Relaxed surfaces of RbAg4In8 (I4/mmm)

Miller indices refer to the conventional cell with roughly a = 10.4 Å, c = 5.9 Å. A slab's termination, or an adsorbate's site, needn't be the most stable one. Unless it was free, the lattice is the bulk crystal's, which may come from another functional.

A (100) slab (8 Ag, 16 In and 2 Rb atoms), relaxed in r2SCAN with the first 13 atoms held:
26
Lattice="5.8834 0 0 0 10.2088 0 0 0 24.5579" pbc="T T F"
Rb 2.942 5.104 6.06
In 0 2.705 6.611
In 0 7.504 6.611
In 2.942 1.491 6.735
In 2.942 8.718 6.735
In 0 0 8.102
In 0 5.104 8.97
Ag 1.471 2.552 9.252
Ag 4.413 2.552 9.252
Ag 1.471 7.657 9.252
Ag 4.413 7.657 9.252
In 2.942 0 9.535
In 2.942 5.104 10.254
Rb 0 0 11.768
In 2.942 2.289 11.792
In 0 3.605 11.786
In 0 6.604 11.786
In 2.942 7.92 11.792
In 2.942 5.104 13.635
Ag 1.42 2.513 14.239
Ag 4.464 2.513 14.239
Ag 1.42 7.696 14.239
Ag 4.464 7.696 14.239
In 2.942 0 14.382
In 0 5.104 14.708
In 0 0 15.212

A (100) slab (8 Ag, 16 In and 2 Rb atoms), relaxed in r2SCAN with the first 13 atoms held:
26
Lattice="5.8834 0 0 0 10.2088 0 0 0 24.5579" pbc="T T F"
In 0 0 6.822
In 0 5.104 7.357
In 2.942 0 7.648
Ag 1.423 2.51 7.798
Ag 4.46 2.51 7.798
Ag 1.423 7.699 7.798
Ag 4.46 7.699 7.798
In 2.942 5.104 8.422
Rb 0 0 10.254
In 2.942 2.27 10.254
In 0 3.554 10.254
In 0 6.655 10.254
In 2.942 7.939 10.254
In 2.942 5.104 11.911
In 2.942 0 12.37
Ag 1.445 2.599 12.741
Ag 4.439 2.599 12.741
Ag 1.445 7.61 12.741
Ag 4.439 7.61 12.741
In 0 5.104 13.42
In 0 0 13.88
In 2.942 1.487 15.203
In 2.942 8.722 15.203
In 0 2.644 15.464
In 0 7.564 15.464
Rb 2.942 5.104 16.094

A (100) slab with H added as an adsorbate (16 Ag, 1 H, 32 In and 4 Rb atoms), relaxed in r2SCAN with the first 26 atoms held:
53
Lattice="-11.7669 0 0 -5.8834 -10.2088 0 0 0 24.5579" pbc="T T F"
Rb -8.825 -5.104 6.06
Rb -2.942 -5.104 6.06
In -11.767 -7.504 6.611
In -5.883 -7.504 6.611
In -11.767 -2.705 6.611
In -5.883 -2.705 6.611
In -14.709 -8.718 6.735
In -8.825 -8.718 6.735
In -8.825 -1.491 6.735
In -2.942 -1.491 6.735
In -5.883 0 8.102
In 0 0 8.102
In -11.767 -5.104 8.97
In -5.883 -5.104 8.97
Ag -13.238 -7.657 9.252
Ag -10.296 -7.657 9.252
Ag -7.354 -7.657 9.252
Ag -4.413 -7.657 9.252
Ag -10.296 -2.552 9.252
Ag -7.354 -2.552 9.252
Ag -4.413 -2.552 9.252
Ag -1.471 -2.552 9.252
In -8.825 0 9.535
In -2.942 0 9.535
In -8.825 -5.104 10.254
In -2.942 -5.104 10.254
In -14.705 -7.955 11.814
In -8.829 -7.955 11.814
In -11.767 -6.61 11.801
In -5.883 -6.597 11.799
In -11.767 -3.612 11.799
In -5.883 -3.599 11.801
In -8.822 -2.253 11.814
In -2.945 -2.253 11.814
Rb -5.883 0 11.822
Rb 0 0 11.875
In -8.825 -5.104 13.669
In -2.942 -5.104 13.669
Ag -13.184 -7.705 14.272
Ag -10.35 -7.705 14.272
Ag -7.29 -7.717 14.273
Ag -4.476 -7.717 14.273
Ag -13.174 -2.492 14.273
Ag -10.36 -2.492 14.273
Ag -7.301 -2.504 14.272
Ag -4.466 -2.504 14.272
In -8.859 0 14.426
In -2.908 0 14.426
In -11.767 -5.089 14.781
In -5.883 -5.12 14.781
In -5.883 0 15.312
In 0 0 15.423
H 0 0 17.162

A (100) slab with H added as an adsorbate (16 Ag, 1 H, 32 In and 4 Rb atoms), relaxed in r2SCAN with the first 26 atoms held:
53
Lattice="-11.7669 0 0 -5.8834 -10.2088 0 0 0 24.5579" pbc="T T F"
In -5.883 0 6.822
In 0 0 6.822
In -11.767 -5.104 7.357
In -5.883 -5.104 7.357
In -8.825 0 7.648
In -2.942 0 7.648
Ag -13.19 -7.699 7.798
Ag -10.344 -7.699 7.798
Ag -7.307 -7.699 7.798
Ag -4.46 -7.699 7.798
Ag -13.19 -2.51 7.798
Ag -10.344 -2.51 7.798
Ag -7.307 -2.51 7.798
Ag -4.46 -2.51 7.798
In -8.825 -5.104 8.422
In -2.942 -5.104 8.422
In -14.709 -7.939 10.254
In -8.825 -7.939 10.254
In -11.767 -6.655 10.254
In -5.883 -6.655 10.254
In -11.767 -3.554 10.254
In -5.883 -3.554 10.254
In -8.825 -2.27 10.254
In -2.942 -2.27 10.254
Rb -5.883 0 10.254
Rb 0 0 10.254
In -14.682 -5.083 11.877
In -8.852 -5.083 11.876
In -8.778 -0.01 12.398
In -2.989 -0.01 12.397
Ag -7.343 -7.673 12.734
Ag -4.425 -7.675 12.734
Ag -13.229 -7.474 12.771
Ag -10.306 -7.474 12.77
Ag -7.354 -2.689 12.819
Ag -4.412 -2.689 12.819
Ag -13.212 -2.563 12.767
Ag -10.321 -2.564 12.768
In -5.883 -5.176 13.283
In -11.767 -5.031 13.494
In -11.768 -9.968 13.821
In -11.768 -0.021 13.862
In -14.661 -8.637 15.199
In -8.873 -8.637 15.199
In -8.885 -1.404 15.218
In -2.883 -1.405 15.217
In -5.882 -2.321 15.326
In -5.884 -7.602 15.447
In -11.767 -7.374 15.584
In -11.767 -2.622 15.556
Rb -8.653 -4.997 16.118
Rb -3.114 -4.998 16.123
H -5.889 -3.65 16.539
